Relaxed point defects in Al2GeTe (I-42d)

Each is one defect in a periodic cell, named by the atoms that it adds and removes. Nearby atoms may have rearranged, and its site needn't be the most stable one. Unless it was free, the lattice is the bulk crystal's, which may come from another functional.

Ni in place of one Al atom (Al23Ge12NiTe12, charge -1, atomic moments summing to 1.4 μB), loosely relaxed in r2SCAN:
48
Lattice="2.9911 -8.9732 -5.9823 2.9911 8.9732 -5.9823 8.9732 -2.9911 5.9823" pbc="T T T"
Ge 6.047 2.792 -9.095
Ge 5.982 -2.97 -8.985
Te 8.884 0.002 -9.005
Al 4.496 -4.214 -7.49
Al 7.491 -1.753 -7.478
Al 4.509 1.753 -7.486
Te 5.951 -5.962 -6.02
Ge 8.974 -2.997 -5.973
Te 5.971 -0.016 -5.97
Te 11.937 -0.007 -5.995
Ge 3.007 3.006 -5.993
Ge 3.085 -8.792 -5.826
Ni 4.488 -7.425 -4.504
Al 7.702 -4.51 -4.515
Al 13.76 -4.417 -4.486
Al 4.209 -1.505 -4.476
Al 10.214 -1.505 -4.471
Al 7.728 1.495 -4.489
Al 4.241 4.518 -4.498
Ge 8.939 -6.004 -3.003
Te 5.956 -3.015 -2.998
Te 11.94 -3.008 -2.965
Ge 2.978 0.007 -2.986
Ge 8.969 0.002 -2.985
Te 5.989 3.011 -3
Al 10.514 -10.731 -1.454
Al 7.426 -7.269 -1.528
Al 4.426 -4.816 -1.548
Al 10.431 -4.764 -1.494
Al 7.45 -1.243 -1.502
Al 4.462 1.282 -1.495
Al 10.476 1.257 -1.499
Al 7.491 4.75 -1.486
Al 1.455 -1.157 -1.433
Ge 5.967 -5.984 -0.02
Ge 11.947 -5.991 -0.003
Te 2.991 -2.982 -0.028
Te 8.96 -2.986 -0.005
Ge 5.96 0.012 -0.009
Te 8.998 3.011 0.003
Al 10.764 -7.542 1.501
Al 7.215 -4.5 1.49
Al 4.716 -1.471 1.522
Al 10.731 -1.479 1.492
Al 7.222 1.503 1.481
Te 8.995 -5.976 3
Ge 6.006 -2.98 3.004
Te 8.966 0.013 2.979

Ni in place of one Al atom (Al23Ge12NiTe12, charge +1, atomic moments summing to 1.5 μB), loosely relaxed in r2SCAN:
48
Lattice="2.9911 -8.9732 -5.9823 2.9911 8.9732 -5.9823 8.9732 -2.9911 5.9823" pbc="T T T"
Ge 5.952 2.807 -9.134
Ge 5.996 -3.008 -8.973
Al 4.499 -4.25 -7.457
Al 7.48 -1.745 -7.493
Al 4.471 1.661 -7.488
Ge 2.998 -2.979 -5.991
Ge 8.96 -3.003 -5.995
Te 5.975 -0.024 -5.976
Te 11.907 0.001 -5.981
Ge 3.026 3.016 -6.015
Ge 8.968 2.975 -5.992
Te 5.914 -6.027 -5.923
Ge 2.986 -8.791 -5.807
Ni 4.4 -7.494 -4.473
Al 7.707 -4.499 -4.498
Al 4.207 -1.498 -4.463
Al 10.178 -1.512 -4.474
Al 7.715 1.491 -4.488
Al 4.26 4.499 -4.503
Al 13.699 -4.464 -4.41
Te 5.948 -8.97 -3.055
Ge 8.954 -5.988 -3.006
Te 5.969 -2.997 -3.006
Te 11.904 -3.02 -2.974
Ge 8.968 0.011 -2.995
Ge 3.005 0.054 -2.981
Te 5.991 3.014 -2.999
Ge 8.996 5.978 -2.967
Al 4.508 -4.828 -1.596
Al 10.464 -10.647 -1.49
Al 7.454 -7.244 -1.534
Al 10.418 -4.763 -1.472
Al 7.476 -1.233 -1.495
Al 4.498 1.285 -1.481
Al 10.484 1.259 -1.516
Al 7.484 4.736 -1.486
Al 1.547 -1.133 -1.417
Te 3.007 -3.009 -0.042
Te 8.968 -2.979 0.002
Ge 5.999 0.025 -0.007
Te 9.017 3.016 -0.008
Al 10.705 -7.486 1.431
Al 7.231 -4.484 1.475
Al 4.766 -1.484 1.478
Al 10.739 -1.472 1.474
Al 7.24 1.519 1.492
Te 9.014 -5.93 3.042
Te 8.985 0.025 2.982

Ni in place of one Al atom (Al23Ge12NiTe12, charge +3), relaxed in r2SCAN:
48
Lattice="2.9911 -8.9732 -5.9823 2.9911 8.9732 -5.9823 8.9732 -2.9911 5.9823" pbc="T T T"
Ge 6.022 -3.034 -8.995
Te 8.911 -0.054 -9.018
Al 4.484 -4.259 -7.474
Al 7.481 -1.801 -7.464
Al 4.513 1.614 -7.526
Ge 3.089 3.012 -6.05
Ge 8.957 -3.082 -5.978
Te 6.003 -0.05 -5.992
Te 11.908 -0.018 -5.961
Ge 8.964 2.975 -5.967
Te 5.794 -6.052 -5.896
Ge 3.054 -8.774 -5.828
Al 7.667 -4.541 -4.473
Al 4.218 -1.505 -4.476
Al 10.165 -1.538 -4.48
Al 7.713 1.478 -4.485
Al 4.305 4.482 -4.518
Ni 4.42 -7.527 -4.419
Al 13.749 -4.46 -4.411
Ge 3.029 -6.141 -3.188
Ge 8.941 -6.01 -2.994
Te 5.975 -2.994 -3.006
Te 11.928 -3.02 -3.015
Ge 3.008 0.038 -3.003
Ge 8.971 0.006 -2.985
Te 5.99 2.994 -2.969
Al 4.527 -4.793 -1.586
Al 10.505 -10.613 -1.514
Al 7.457 -7.278 -1.531
Al 10.424 -4.744 -1.504
Al 1.567 -1.17 -1.454
Al 7.475 -1.232 -1.503
Al 10.505 1.25 -1.529
Al 4.46 1.261 -1.48
Al 7.511 4.704 -1.495
Ge 11.973 -5.956 -0.037
Te 3.041 -3 -0.045
Te 8.978 -2.97 -0.012
Ge 6 0.04 0.007
Te 9.063 3.02 -0.006
Al 10.698 -7.457 1.428
Al 10.779 -1.481 1.424
Al 7.273 -4.484 1.46
Al 4.767 -1.481 1.478
Al 7.275 1.529 1.482
Te 9.011 0.022 2.949
Te 9.024 -5.933 3.041
Ge 6.022 -2.989 3.028

Ni in place of one Al atom (Al23Ge12NiTe12, charge -3), loosely relaxed in r2SCAN:
48
Lattice="2.9911 -8.9732 -5.9823 2.9911 8.9732 -5.9823 8.9732 -2.9911 5.9823" pbc="T T T"
Ge 5.961 -2.929 -8.987
Al 4.532 -4.226 -7.456
Al 7.531 -1.693 -7.535
Al 4.543 1.863 -7.531
Ge 8.974 -2.96 -5.993
Te 5.964 0.007 -5.993
Te 5.923 -5.996 -5.945
Ge 3.133 -8.677 -5.797
Al 7.699 -4.504 -4.563
Al 13.801 -4.365 -4.56
Ni 4.564 -7.453 -4.492
Al 4.206 -1.489 -4.481
Al 10.239 -1.479 -4.501
Al 7.718 1.506 -4.511
Al 4.218 4.56 -4.507
Ge 3.124 -6.223 -3.194
Te 5.939 -8.922 -3.066
Ge 8.933 -5.981 -3.014
Te 5.938 -3.033 -3.006
Te 11.956 -2.976 -2.976
Ge 2.945 -0.002 -2.976
Ge 8.94 -0.01 -3.004
Te 5.96 3.01 -3.015
Te 11.942 2.956 -3.024
Al 7.416 -7.281 -1.552
Al 4.323 -4.846 -1.551
Al 10.455 -4.752 -1.52
Al 7.417 -1.257 -1.52
Al 4.394 1.296 -1.451
Al 10.433 1.253 -1.508
Al 7.47 4.756 -1.51
Al 10.518 -10.818 -1.446
Al 1.355 -1.121 -1.415
Ge 5.945 -5.981 -0.058
Te 8.981 -8.969 -0.033
Ge 11.945 -5.993 0
Te 8.953 -2.988 -0.013
Te 2.964 -2.922 -0.012
Ge 5.934 -0.002 -0.011
Ge 11.962 0.035 -0.019
Te 8.963 3.013 -0.003
Al 10.78 -7.559 1.542
Al 7.196 -4.534 1.476
Al 10.729 -1.462 1.497
Al 7.204 1.492 1.48
Al 4.708 -1.47 1.564
Ge 6.007 -3.008 2.98
Te 8.96 0.017 2.984

Ni in place of one Al atom (Al23Ge12NiTe12, charge -2, atomic moments summing to 0.7 μB), loosely relaxed in r2SCAN:
48
Lattice="2.9911 -8.9732 -5.9823 2.9911 8.9732 -5.9823 8.9732 -2.9911 5.9823" pbc="T T T"
Ge 5.973 -2.949 -8.977
Al 4.529 -4.236 -7.456
Al 7.517 -1.715 -7.506
Al 4.525 1.796 -7.513
Te 5.945 -5.99 -5.954
Ge 8.976 -2.977 -5.98
Te 5.966 -0.011 -5.973
Ge 3.005 3.014 -5.997
Ge 3.053 -8.731 -5.812
Ni 4.523 -7.5 -4.523
Al 7.719 -4.518 -4.54
Al 13.762 -4.4 -4.511
Al 4.211 -1.508 -4.464
Al 10.224 -1.492 -4.481
Al 7.728 1.499 -4.499
Al 4.228 4.543 -4.501
Ge 3.091 -6.24 -3.176
Te 5.939 -8.935 -3.022
Ge 8.95 -5.998 -2.999
Te 5.962 -3.032 -2.999
Te 11.939 -2.999 -2.96
Ge 2.977 0.009 -2.969
Ge 8.959 0 -2.988
Te 5.977 3.013 -3.008
Al 4.387 -4.855 -1.568
Al 10.484 -10.774 -1.464
Al 7.44 -7.282 -1.527
Al 10.45 -4.768 -1.491
Al 7.443 -1.254 -1.503
Al 4.448 1.304 -1.468
Al 10.464 1.263 -1.501
Al 7.479 4.753 -1.495
Al 1.415 -1.117 -1.402
Te 8.969 -8.97 -0.009
Ge 5.968 -5.986 -0.038
Ge 11.954 -6.004 0.011
Te 2.98 -2.961 -0.025
Te 8.964 -2.99 0.002
Ge 5.955 0.004 -0.008
Te 8.976 3.006 0.003
Al 10.779 -7.562 1.533
Al 7.206 -4.513 1.489
Al 4.704 -1.465 1.538
Al 10.74 -1.47 1.501
Al 7.222 1.488 1.491
Te 8.982 -5.977 2.993
Ge 5.988 -2.995 2.98
Te 8.972 0.007 2.991

Ni in place of one Al atom (Al23Ge12NiTe12, atomic moments summing to 0.8 μB), loosely relaxed in r2SCAN:
48
Lattice="2.9911 -8.9732 -5.9823 2.9911 8.9732 -5.9823 8.9732 -2.9911 5.9823" pbc="T T T"
Ge 5.972 2.716 -9.142
Ge 5.988 -2.975 -8.986
Te 8.876 -0.003 -8.998
Al 4.502 -4.221 -7.495
Al 7.48 -1.759 -7.469
Al 4.475 1.68 -7.475
Te 5.951 -5.976 -6.025
Ge 8.968 -3.003 -5.976
Te 5.967 -0.027 -5.956
Te 11.908 -0.001 -5.988
Ge 3.016 3.015 -6.001
Ge 3.013 -8.74 -5.762
Ni 4.509 -7.438 -4.513
Al 7.71 -4.517 -4.513
Al 4.203 -1.517 -4.464
Al 10.186 -1.507 -4.464
Al 7.723 1.495 -4.489
Al 4.249 4.519 -4.504
Al 13.719 -4.418 -4.426
Ge 8.943 -6.009 -3.006
Te 5.963 -3.023 -3.005
Te 11.895 -3.023 -2.951
Ge 2.998 0.035 -2.988
Ge 8.967 0.013 -2.982
Te 6.001 3.028 -3.01
Al 4.484 -4.872 -1.609
Al 10.489 -10.67 -1.467
Al 7.435 -7.264 -1.534
Al 10.411 -4.778 -1.476
Al 7.461 -1.242 -1.494
Al 4.5 1.294 -1.511
Al 10.486 1.27 -1.506
Al 7.492 4.754 -1.482
Al 1.522 -1.098 -1.386
Te 3.002 -3.011 -0.056
Ge 5.981 -5.996 -0.015
Ge 11.958 -5.993 -0.007
Te 8.962 -2.986 0.001
Ge 5.973 0.019 -0.013
Te 9.012 3.024 0
Al 10.744 -7.541 1.453
Al 7.22 -4.488 1.488
Al 4.727 -1.471 1.498
Al 10.736 -1.476 1.48
Al 7.232 1.509 1.481
Te 9.025 -5.929 3.045
Ge 6.008 -2.975 3.011
Te 8.979 0.022 2.972

Ni in place of one Al atom (Al23Ge12NiTe12, charge +2, atomic moments summing to 0.8 μB), loosely relaxed in r2SCAN:
48
Lattice="2.9911 -8.9732 -5.9823 2.9911 8.9732 -5.9823 8.9732 -2.9911 5.9823" pbc="T T T"
Ge 5.961 2.8 -9.133
Ge 6.007 -3.025 -8.977
Al 4.486 -4.237 -7.468
Al 7.474 -1.769 -7.486
Al 4.484 1.643 -7.479
Ge 2.996 -2.969 -5.994
Ge 8.957 -3.025 -5.986
Te 5.984 -0.038 -5.974
Te 11.9 0.001 -5.964
Ge 3.039 3.01 -6.017
Ge 8.961 2.971 -5.983
Te 5.872 -6.024 -5.928
Ge 3.006 -8.794 -5.806
Ni 4.396 -7.481 -4.462
Al 7.671 -4.5 -4.488
Al 4.202 -1.491 -4.467
Al 10.186 -1.536 -4.465
Al 7.711 1.478 -4.49
Al 4.276 4.487 -4.507
Al 13.712 -4.47 -4.397
Te 5.915 -8.987 -3.071
Ge 8.942 -5.984 -3.009
Te 5.953 -2.988 -2.999
Te 11.917 -3.029 -2.97
Ge 8.974 0.005 -2.996
Ge 3.004 0.06 -2.981
Te 6.005 3.012 -2.996
Ge 9.004 5.994 -2.944
Al 4.506 -4.811 -1.592
Al 10.479 -10.6 -1.493
Al 7.442 -7.251 -1.548
Al 10.404 -4.761 -1.469
Al 7.477 -1.224 -1.499
Al 10.496 1.249 -1.52
Al 4.487 1.296 -1.485
Al 7.496 4.728 -1.48
Al 1.552 -1.154 -1.437
Te 3.017 -3.011 -0.042
Te 8.957 -2.969 0.007
Ge 5.996 0.04 -0.006
Te 9.039 3.017 -0.011
Al 10.707 -7.468 1.43
Al 7.233 -4.481 1.468
Al 4.769 -1.477 1.465
Al 10.741 -1.47 1.466
Al 7.248 1.536 1.48
Te 9.013 -5.93 3.045
Te 8.984 0.039 2.973
